Crystal record: Na2SnF6 (P-31m)

The starting structure is a guess, made by putting other elements into another crystal's structure, and relaxing or resizing it with learned potentials.

r2SCAN: meta-GGA DFT (our DFT code), gave the structure
HSE06: hybrid DFT (our DFT code), at the r2SCAN geometry
PBEsol: plane-wave DFT (our DFT code), relaxed for itself
RPA@r2SCAN: random-phase approximation (VASP), at the r2SCAN geometry

Computing times, on virtual CPUs of a shared AMD EPYC server
Method | k-points | One run
r2SCAN (our DFT code) | 5×5×5 | 18 s on 1 CPU
PBEsol (our DFT code) | 5×5×5 | 15 s on 1 CPU
r2SCAN+D3(BJ)-ATM (our DFT code) | 5×5×5 | 9.7 s on 1 CPU
DD-r2SCANH (VASP) | 3×3×3 | not given
HSE06 (our DFT code) | 3×3×3 | 22 s on 1 CPU
RPA@r2SCAN (VASP) | n/a | not given
HSE06+BSE (VASP) | 4×4×4 | not given
One run is the wall time to compute the 9-atom cell from scratch, at fixed geometry with those k-points, plus any analysis of its bands, orbitals and charges, which differs between methods. One run of DD-r2SCANH (VASP) leaves out the run for its permittivity. The time of a method with +BSE in its name includes its semilocal bands and screening, but not the run whose gap it borrows. The RPA's time for a cell covers about twenty starts of its program, on the primitive cell and several k-meshes, which count as one run.

The RPA's numerical error is about 5 meV per atom in a crystal with a clear gap and 15 in one without, or at times three times that, so it doesn't resolve smaller differences.

data_Na2SnF6
_symmetry_space_group_name_H-M 'P-31m'
_symmetry_Int_Tables_number 162
_cell_length_a 5.431
_cell_length_b 5.431
_cell_length_c 4.739
_cell_angle_alpha 90
_cell_angle_beta 90
_cell_angle_gamma 120
loop_
_atom_site_label
_atom_site_fract_x
_atom_site_fract_y
_atom_site_fract_z
F1 0 0.2988 0.2612
Na1 0.3333 0.6667 0
Sn1 0 0 0.5

Na has 6 F at 2.28 Å; Sn has 6 F at 1.98 Å.

Property | Method and value
Band gap (eV) | r2SCAN gives 6.26, HSE06 gives 7.74, PBEsol gives 5.20
Formation energy (eV/atom) | r2SCAN gives −2.933, PBEsol gives −2.692, RPA@r2SCAN gives −2.888
Volume per atom (Å³) | r2SCAN gives 13.45, PBEsol gives 13.81
Mean static permittivity | r2SCAN gives 4.7, PBEsol gives 5.2
Bulk modulus (GPa) | PBEsol gives 42
Harmonic-mean electron mass (m_e) | r2SCAN gives 0.663, PBEsol gives 0.662

In r2SCAN the gap is indirect; the valence edge is mainly F p. The hybrid DD-r2SCANH in the program VASP disagrees on the band gap, giving 12.02 eV. Excitons were added by the Bethe-Salpeter equation (HSE06+BSE, in VASP), on r2SCAN bands moved rigidly to the gap of HSE06. In tests, such excitons' binding energies lay 10 to 90% above those of published calculations. The ions are held still. In a polar crystal their screening weakens the real binding, at times severalfold if it is well under 1 eV. The equation's k-mesh and limited bands can put its refractive index 5% off, or 10% near the absorption edge. HSE06's gap is often 1 to 3 eV too narrow in a wide-gap crystal, and about 1 eV in a thin film, which puts the excitons too low by as much, and an index up to 15% too high. In HSE06+BSE, the lowest direct exciton's binding energy is 3.06 eV, the lowest bright exciton's energy is 5.15 eV and the mean refractive index at 589 nm is 1.46. The binding energy counts from the smallest direct gap, and that exciton is dark or weak.

At 0 K, r2SCAN finds no imaginary vibration at the zone centre.